Relaxed surfaces of CsBPd14AgS2 (P1)

Miller indices refer to the conventional cell with roughly a = 4.9 Å, b = 4.9 Å, c = 16.5 Å, alpha = 90.0°, beta = 89.9°, gamma = 120.0°. A slab's termination, or an adsorbate's site, needn't be the most stable one. Unless it was free, the lattice is the bulk crystal's, which may come from another functional.

A (001) slab (2 Ag, 2 B, 2 Cs, 28 Pd and 4 S atoms), relaxed in RPBE with the first 32 atoms held:
38
Lattice="5.01 0 0 0.0293 8.6547 0 0 0 33.3224" pbc="T T F"
Pd 1.628 2.944 11.945
Pd 4.148 7.271 11.945
Pd 4.204 1.494 11.971
Pd 4.103 4.322 11.982
Pd 1.714 5.821 11.971
Pd 1.613 8.649 11.982
Ag 3.277 0.059 14.281
Pd 0.763 1.5 14.28
Pd 3.283 2.956 14.287
Ag 0.787 4.386 14.281
Pd 3.282 5.828 14.28
Pd 0.793 7.284 14.287
Pd 4.938 0.043 16.605
Pd 2.474 1.518 16.625
Pd 4.933 2.971 16.604
Pd 2.447 4.371 16.605
Pd 4.994 5.845 16.625
Pd 2.443 7.298 16.604
B 0.777 1.504 17.816
B 3.297 5.831 17.816
Pd 1.606 0.046 19.043
Pd 4.077 1.509 19.028
Pd 1.627 2.988 19.026
Pd 4.126 4.373 19.043
Pd 1.587 5.836 19.028
Pd 4.147 7.316 19.026
Pd 3.306 0.086 21.347
Pd 0.816 4.413 21.347
Pd 0.8 1.442 21.354
Pd 3.234 2.926 21.359
Pd 3.32 5.769 21.354
Pd 0.744 7.253 21.359
Cs 5.004 0.015 8.652
S 2.494 1.45 10.449
S 5.024 5.736 10.476
S 2.466 7.274 22.839
S 4.968 2.905 22.87
Cs 2.46 4.353 24.665

A (001) slab with H added as an adsorbate (2 Ag, 2 B, 2 Cs, 1 H, 28 Pd and 4 S atoms), relaxed in RPBE with the first 35 atoms held:
39
Lattice="5.01 0 0 0.0293 8.6547 0 0 0 33.3224" pbc="T T F"
Cs 5.004 0.015 7.402
S 2.494 1.45 9.199
S 5.024 5.736 9.226
Pd 4.204 1.494 10.721
Pd 1.628 2.944 10.695
Pd 4.103 4.322 10.732
Pd 1.714 5.821 10.721
Pd 4.148 7.271 10.695
Pd 1.613 8.649 10.732
Ag 3.277 0.059 13.031
Pd 0.763 1.5 13.03
Pd 3.283 2.956 13.037
Ag 0.787 4.386 13.031
Pd 3.282 5.828 13.03
Pd 0.793 7.284 13.037
Pd 4.938 0.043 15.355
Pd 2.474 1.518 15.375
Pd 4.933 2.971 15.354
Pd 2.447 4.371 15.355
Pd 4.994 5.845 15.375
Pd 2.443 7.298 15.354
B 0.777 1.504 16.566
B 3.297 5.831 16.566
Pd 1.606 0.046 17.793
Pd 4.077 1.509 17.778
Pd 1.627 2.988 17.776
Pd 4.126 4.373 17.793
Pd 1.587 5.836 17.778
Pd 4.147 7.316 17.776
Pd 3.306 0.086 20.097
Pd 0.8 1.442 20.104
Pd 3.234 2.926 20.109
Pd 0.816 4.413 20.097
Pd 3.32 5.769 20.104
Pd 0.744 7.253 20.109
H 2.435 1.488 20.781
S 2.457 7.232 21.611
S 4.978 2.956 21.66
Cs 2.468 4.36 23.457
